Relaxed point defects in BeSnAsP (Cc)

Each is one defect in a periodic cell, named by the atoms that it adds and removes. Nearby atoms may have rearranged, and its site needn't be the most stable one. Unless it was free, the lattice is the bulk crystal's, which may come from another functional.

Cr in place of one Sn atom (As12Be12CrP12Sn11, charge +2, atomic moments summing to 2 μB), loosely relaxed in r2SCAN:
48
Lattice="-3.8721 -7.7935 5.5333 3.8721 -7.7935 -5.5333 7.8281 -3.8967 5.5293" pbc="T T T"
Sn 5.926 -8.797 -2.751
Be 1.93 -8.7 -2.753
Cr 2.075 -4.912 -2.795
P 4.141 -12.47 -1.389
As 3.721 -8.971 -1.388
Be 3.898 -10.799 0.014
Sn 0.063 -10.716 0.041
Sn 3.954 -6.758 -0.015
Sn 0.135 -2.92 -0.044
Sn 7.933 -10.658 0.06
P 6.087 -6.992 1.333
P 6.122 -14.812 1.357
As 1.797 -14.406 1.373
P 2.212 -10.909 1.386
As 5.687 -10.517 1.354
As 1.785 -6.597 1.391
P 2.217 -3.107 1.387
P 10.006 -10.805 1.495
Be 5.874 -16.491 2.782
Sn 5.956 -12.713 2.781
Be 1.946 -12.588 2.773
Sn 2.081 -8.794 2.77
Be 5.891 -8.706 2.76
Sn -1.835 -4.901 2.755
Sn 5.977 -4.91 2.784
Be 1.974 -4.778 2.791
P 0.135 -12.468 4.027
As 7.829 -8.952 3.987
As 7.671 -16.78 4.135
P 4.169 -16.381 4.133
As 3.745 -12.883 4.141
P 8.053 -12.519 4.149
As -0.133 -8.963 4.13
P 4.199 -8.573 4.132
As 3.778 -5.058 4.147
Be 0.006 -10.774 5.535
Be 7.844 -10.8 5.496
Sn 4.046 -10.679 5.544
Be 3.966 -6.889 5.548
Sn 0.133 -6.783 5.548
Be 7.803 -18.571 5.558
Be 3.947 -14.703 5.558
P 6.156 -10.915 6.889
As 1.819 -10.53 6.864
As 5.771 -6.611 6.876
As 5.717 -14.53 7.024
Be 5.883 -12.595 8.296
P 4.201 -12.459 9.686

Cr in place of one Sn atom (As12Be12CrP12Sn11, atomic moments summing to 2 μB), relaxed in r2SCAN:
48
Lattice="-3.8721 -7.7935 5.5333 3.8721 -7.7935 -5.5333 7.8281 -3.8967 5.5293" pbc="T T T"
Sn 5.934 -8.799 -2.763
Cr 2.061 -4.921 -2.778
Be 1.944 -8.691 -2.742
P 4.143 -12.475 -1.386
As 3.735 -8.972 -1.38
Be -0.008 -14.67 0.023
Be 3.901 -10.79 -0.015
Sn 0.07 -10.717 0.05
Sn 7.918 -10.666 0.036
Be 0.031 -6.896 -0.033
Sn 3.973 -6.758 -0.034
Sn 0.139 -2.918 -0.039
P 6.119 -14.8 1.388
As 1.811 -14.411 1.376
P 2.213 -10.908 1.389
As 5.688 -10.517 1.377
P 6.084 -6.996 1.368
As 1.798 -6.615 1.38
P 2.22 -3.106 1.383
P 9.999 -10.799 1.484
Be 5.86 -16.498 2.748
Be 1.945 -12.598 2.747
Be 5.881 -8.701 2.731
Sn 5.953 -12.697 2.771
Sn 2.085 -8.797 2.766
Be -1.933 -8.697 2.781
Sn -1.83 -4.902 2.763
Sn 5.968 -4.899 2.764
Be 1.975 -4.795 2.757
As 7.805 -8.968 4.015
As 7.663 -16.775 4.139
P 0.136 -12.474 4.051
As -0.123 -8.955 4.142
P 4.166 -16.375 4.155
As 3.749 -12.881 4.16
P 8.053 -12.515 4.164
P 4.196 -8.576 4.154
As 3.776 -5.056 4.159
Be 3.93 -14.696 5.538
Be 0.014 -10.787 5.494
Sn 4.031 -10.687 5.532
Be 3.949 -6.879 5.52
Sn 0.145 -6.783 5.537
P 6.15 -10.916 6.893
As 1.814 -10.522 6.89
As 5.763 -6.606 6.881
As 5.718 -14.531 7.037
P 4.194 -12.462 9.696

Cr in place of one Sn atom (As12Be12CrP12Sn11, charge -2, atomic moments summing to 3.2 μB), loosely relaxed in r2SCAN:
48
Lattice="-3.8721 -7.7935 5.5333 3.8721 -7.7935 -5.5333 7.8281 -3.8967 5.5293" pbc="T T T"
Sn 5.931 -8.797 -2.767
Be 1.954 -8.631 -2.782
Cr 2.087 -4.947 -2.717
P 4.132 -12.473 -1.394
As 3.736 -8.938 -1.376
Sn 0.1 -2.987 -0.051
Be 3.899 -10.776 -0.02
Sn 7.956 -10.68 0.036
Sn 4.01 -6.699 -0.031
Sn 0.04 -10.68 0.051
P 6.115 -14.796 1.387
As 1.793 -14.399 1.375
P 2.206 -10.904 1.379
P 10.024 -10.789 1.414
As 5.7 -10.508 1.36
P 6.109 -7.026 1.388
As 1.781 -6.609 1.352
P 2.211 -3.111 1.376
Sn -1.853 -4.891 2.747
Be 1.963 -4.804 2.737
Be 5.878 -16.491 2.769
Sn 5.995 -12.679 2.776
Be 1.964 -12.581 2.773
Sn 2.057 -8.79 2.757
Be 5.88 -8.71 2.78
Sn 5.976 -4.924 2.773
As 3.775 -12.872 4.13
P 0.245 -12.445 4.107
As -0.146 -8.977 4.147
As 7.722 -9.011 4.063
P 4.163 -8.576 4.15
As 3.756 -5.065 4.137
As 7.671 -16.761 4.154
P 4.166 -16.37 4.15
P 8.092 -12.473 4.16
Be 7.81 -18.596 5.526
Be 3.955 -14.679 5.54
Be 0.059 -10.812 5.519
Be 7.801 -10.768 5.494
Sn 4.03 -10.693 5.531
Be 3.939 -6.879 5.516
Sn 0.126 -6.788 5.535
P 6.123 -10.934 6.929
As 1.838 -10.512 6.931
As 5.743 -6.582 6.899
As 5.711 -14.56 6.975
Be 5.871 -12.662 8.275
P 4.2 -12.508 9.696

Cr in place of one Sn atom (As12Be12CrP12Sn11, charge -1, atomic moments summing to 2.6 μB), relaxed in r2SCAN:
48
Lattice="-3.8721 -7.7935 5.5333 3.8721 -7.7935 -5.5333 7.8281 -3.8967 5.5293" pbc="T T T"
Sn 5.946 -8.807 -2.776
Be 1.955 -8.675 -2.762
Cr 2.066 -4.94 -2.665
P 4.144 -12.476 -1.397
As 3.749 -8.959 -1.388
Sn 4.004 -6.72 -0.06
Sn 0.116 -2.957 -0.065
Be -0.02 -14.678 0.04
Be 3.904 -10.785 -0.026
Sn 0.048 -10.709 0.078
Sn 7.934 -10.672 0.057
As 1.796 -6.597 1.339
P 6.118 -14.799 1.392
As 1.821 -14.404 1.381
P 2.22 -10.904 1.38
As 5.683 -10.519 1.372
P 6.077 -7.005 1.378
P 2.221 -3.114 1.355
P 10.001 -10.787 1.485
Sn 2.054 -8.784 2.74
Be 5.82 -8.699 2.75
Be 1.974 -4.795 2.736
Be 5.871 -16.495 2.764
Sn 5.988 -12.692 2.777
Be 2.02 -12.59 2.766
Sn -1.841 -4.901 2.764
Sn 5.962 -4.906 2.77
P 0.262 -12.448 4.04
As 7.686 -8.987 3.983
As -0.14 -8.958 4.135
P 4.137 -8.573 4.147
As 7.668 -16.769 4.16
P 4.168 -16.381 4.16
As 3.8 -12.887 4.162
P 8.08 -12.515 4.171
As 3.76 -5.049 4.154
Be 0.05 -10.802 5.481
Be 7.824 -10.767 5.468
Sn 4.029 -10.687 5.529
Be 3.937 -6.878 5.517
Sn 0.143 -6.785 5.532
Be 3.951 -14.702 5.562
P 6.138 -10.918 6.906
As 1.824 -10.513 6.909
As 5.758 -6.608 6.885
As 5.703 -14.558 7.044
Be 5.872 -12.621 8.295
P 4.184 -12.472 9.706

Cr in place of one Sn atom (As12Be12CrP12Sn11, charge +1, atomic moments summing to 1.4 μB), loosely relaxed in r2SCAN:
48
Lattice="-3.8721 -7.7935 5.5333 3.8721 -7.7935 -5.5333 7.8281 -3.8967 5.5293" pbc="T T T"
Sn 5.934 -8.795 -2.76
Cr 2.063 -4.914 -2.783
Be 1.937 -8.695 -2.749
P 4.141 -12.473 -1.389
As 3.731 -8.972 -1.387
Be -0.018 -14.673 0.029
Be 3.902 -10.797 -0.002
Sn 0.063 -10.715 0.043
Be 0.021 -6.905 -0.028
Sn 3.963 -6.76 -0.019
Sn 0.133 -2.918 -0.04
Sn 7.93 -10.662 0.053
P 6.122 -14.806 1.373
As 1.805 -14.408 1.372
P 2.212 -10.905 1.384
As 5.687 -10.518 1.366
P 6.087 -6.994 1.351
As 1.793 -6.603 1.389
P 2.216 -3.107 1.385
P 10.005 -10.799 1.496
Be 5.879 -8.709 2.742
Be 5.867 -16.496 2.765
Sn 5.954 -12.707 2.779
Be 1.949 -12.588 2.751
Sn 2.088 -8.794 2.766
Be -1.94 -8.702 2.772
Sn -1.835 -4.9 2.757
Sn 5.972 -4.907 2.78
Be 1.976 -4.783 2.775
P 0.132 -12.477 4.025
As 7.819 -8.954 3.998
As 7.667 -16.777 4.139
P 4.168 -16.38 4.146
As -0.126 -8.961 4.132
P 4.198 -8.575 4.147
As 3.744 -12.881 4.15
P 8.054 -12.515 4.156
As 3.777 -5.058 4.158
Be 3.938 -14.696 5.543
Be 0.009 -10.776 5.519
Sn 4.042 -10.683 5.539
Be 3.959 -6.883 5.529
Sn 0.141 -6.785 5.544
P 6.153 -10.915 6.895
As 1.818 -10.531 6.877
As 5.766 -6.608 6.88
As 5.717 -14.534 7.029
P 4.198 -12.461 9.692
